Relaxed structures from a DFT study of Fe (Im-3m); in shear on (110) along [1-11]

They can include metastable forms, forms that only their symmetry keeps from distorting, and reference structures, such as a clean host or a free molecule. Many lattices were held, and may come from another functional.

The crystal (Fe, net moment 2.1 μB), relaxed in PBEsol with its shear strain held at 1.4% and its other strains free:
{"group": "P-1", "cell": {"a": 2.409, "b": 2.414, "c": 2.414, "alpha": 109.48, "beta": 109.9, "gamma": 108.82}, "sites": [["Fe", "1a", 0, 0, 0]]}

The crystal (Fe, net moment 2.1 μB), relaxed in PBEsol with its shear strain held at 3.5% and its other strains free:
{"group": "P-1", "cell": {"a": 2.401, "b": 2.413, "c": 2.415, "alpha": 109.56, "beta": 110.52, "gamma": 107.79}, "sites": [["Fe", "1a", 0, 0, 0]]}

The crystal (Fe, net moment 2.1 μB), relaxed in PBEsol with its shear strain held at 7% and its other strains free:
{"group": "P-1", "cell": {"a": 2.391, "b": 2.411, "c": 2.418, "alpha": 109.78, "beta": 111.49, "gamma": 105.98}, "sites": [["Fe", "1a", 0, 0, 0]]}

The crystal (Fe, net moment 2.1 μB), relaxed in PBEsol with its shear strain held at 10.5% and its other strains free:
{"group": "P-1", "cell": {"a": 2.385, "b": 2.408, "c": 2.421, "alpha": 110.13, "beta": 112.35, "gamma": 104.08}, "sites": [["Fe", "1a", 0, 0, 0]]}

The crystal (Fe, net moment 2.2 μB), relaxed in PBEsol with its shear strain held at 14% and its other strains free:
{"group": "P-1", "cell": {"a": 2.384, "b": 2.405, "c": 2.425, "alpha": 110.6, "beta": 113.07, "gamma": 102.1}, "sites": [["Fe", "1a", 0, 0, 0]]}

The crystal (Fe, net moment 2.2 μB), relaxed in PBEsol with its shear strain held at 21% and its other strains free:
{"group": "P-1", "cell": {"a": 2.383, "b": 2.393, "c": 2.439, "alpha": 111.77, "beta": 114.35, "gamma": 97.96}, "sites": [["Fe", "1a", 0, 0, 0]]}

The crystal (Fe, net moment 2.2 μB), relaxed in PBEsol with its shear strain held at 17.5% and its other strains free:
{"group": "P-1", "cell": {"a": 2.384, "b": 2.399, "c": 2.43, "alpha": 111.14, "beta": 113.74, "gamma": 100.06}, "sites": [["Fe", "1a", 0, 0, 0]]}

The crystal (Fe, net moment 2.6 μB), relaxed in r2SCAN with its shear strain held at 1.4% and its other strains free:
{"group": "P-1", "cell": {"a": 2.475, "b": 2.479, "c": 2.479, "alpha": 109.48, "beta": 109.99, "gamma": 108.8}, "sites": [["Fe", "1a", 0, 0, 0]]}

The crystal (Fe, net moment 2.6 μB), relaxed in r2SCAN with its shear strain held at 3.5% and its other strains free:
{"group": "P-1", "cell": {"a": 2.47, "b": 2.478, "c": 2.481, "alpha": 109.47, "beta": 110.79, "gamma": 107.8}, "sites": [["Fe", "1a", 0, 0, 0]]}

The crystal (Fe, net moment 2.6 μB), relaxed in r2SCAN with its shear strain held at 7% and its other strains free:
{"group": "P-1", "cell": {"a": 2.464, "b": 2.474, "c": 2.488, "alpha": 109.14, "beta": 112.38, "gamma": 106.21}, "sites": [["Fe", "1a", 0, 0, 0]]}

The crystal (Fe, net moment 2.7 μB), relaxed in r2SCAN with its shear strain held at 10.5% and its other strains free:
{"group": "P-1", "cell": {"a": 2.456, "b": 2.47, "c": 2.498, "alpha": 109.57, "beta": 113.38, "gamma": 104.24}, "sites": [["Fe", "1a", 0, 0, 0]]}

The crystal (Fe, net moment 2.7 μB), relaxed in r2SCAN with its shear strain held at 14% and its other strains free:
{"group": "P-1", "cell": {"a": 2.45, "b": 2.464, "c": 2.512, "alpha": 110.44, "beta": 114.15, "gamma": 102.02}, "sites": [["Fe", "1a", 0, 0, 0]]}

The crystal (Fe, net moment 2.7 μB), relaxed in r2SCAN with its shear strain held at 21% and its other strains free:
{"group": "P-1", "cell": {"a": 2.446, "b": 2.452, "c": 2.551, "alpha": 112.69, "beta": 115.52, "gamma": 97.26}, "sites": [["Fe", "1a", 0, 0, 0]]}

The crystal (Fe, net moment 2.7 μB), relaxed in r2SCAN with its shear strain held at 19.25% and its other strains free:
{"group": "P-1", "cell": {"a": 2.447, "b": 2.456, "c": 2.539, "alpha": 112.04, "beta": 115.2, "gamma": 98.5}, "sites": [["Fe", "1a", 0, 0, 0]]}

The crystal (Fe, net moment 2.7 μB), relaxed in r2SCAN with its shear strain held at 17.5% and its other strains free:
{"group": "P-1", "cell": {"a": 2.447, "b": 2.459, "c": 2.53, "alpha": 111.46, "beta": 114.86, "gamma": 99.7}, "sites": [["Fe", "1a", 0, 0, 0]]}

The crystal (Fe, net moment 2.2 μB), relaxed in RPBE with its shear strain held at 1.4% and its other strains free:
{"group": "P-1", "cell": {"a": 2.471, "b": 2.477, "c": 2.477, "alpha": 109.48, "beta": 109.86, "gamma": 108.82}, "sites": [["Fe", "1a", 0, 0, 0]]}

The crystal (Fe, net moment 2.2 μB), relaxed in RPBE with its shear strain held at 3.5% and its other strains free:
{"group": "P-1", "cell": {"a": 2.462, "b": 2.477, "c": 2.477, "alpha": 109.57, "beta": 110.4, "gamma": 107.8}, "sites": [["Fe", "1a", 0, 0, 0]]}

The crystal (Fe, net moment 2.3 μB), relaxed in RPBE with its shear strain held at 7% and its other strains free:
{"group": "P-1", "cell": {"a": 2.454, "b": 2.476, "c": 2.478, "alpha": 109.83, "beta": 111.22, "gamma": 105.99}, "sites": [["Fe", "1a", 0, 0, 0]]}

The crystal (Fe, net moment 2.3 μB), relaxed in RPBE with its shear strain held at 10.5% and its other strains free:
{"group": "P-1", "cell": {"a": 2.449, "b": 2.471, "c": 2.484, "alpha": 110.13, "beta": 112.01, "gamma": 104.08}, "sites": [["Fe", "1a", 0, 0, 0]]}

The crystal (Fe, net moment 2.3 μB), relaxed in RPBE with its shear strain held at 14% and its other strains free:
{"group": "P-1", "cell": {"a": 2.448, "b": 2.465, "c": 2.497, "alpha": 110.56, "beta": 112.84, "gamma": 102.05}, "sites": [["Fe", "1a", 0, 0, 0]]}

The crystal (Fe, net moment 2.5 μB), relaxed in RPBE with its shear strain held at 21% and its other strains free:
{"group": "P-1", "cell": {"a": 2.452, "b": 2.46, "c": 2.553, "alpha": 112.49, "beta": 114.87, "gamma": 97.42}, "sites": [["Fe", "1a", 0, 0, 0]]}

The crystal (Fe, net moment 2.4 μB), relaxed in RPBE with its shear strain held at 19.25% and its other strains free:
{"group": "P-1", "cell": {"a": 2.452, "b": 2.462, "c": 2.54, "alpha": 111.96, "beta": 114.41, "gamma": 98.6}, "sites": [["Fe", "1a", 0, 0, 0]]}

The crystal (Fe, net moment 2.4 μB), relaxed in RPBE with its shear strain held at 17.5% and its other strains free:
{"group": "P-1", "cell": {"a": 2.45, "b": 2.462, "c": 2.525, "alpha": 111.44, "beta": 113.88, "gamma": 99.77}, "sites": [["Fe", "1a", 0, 0, 0]]}
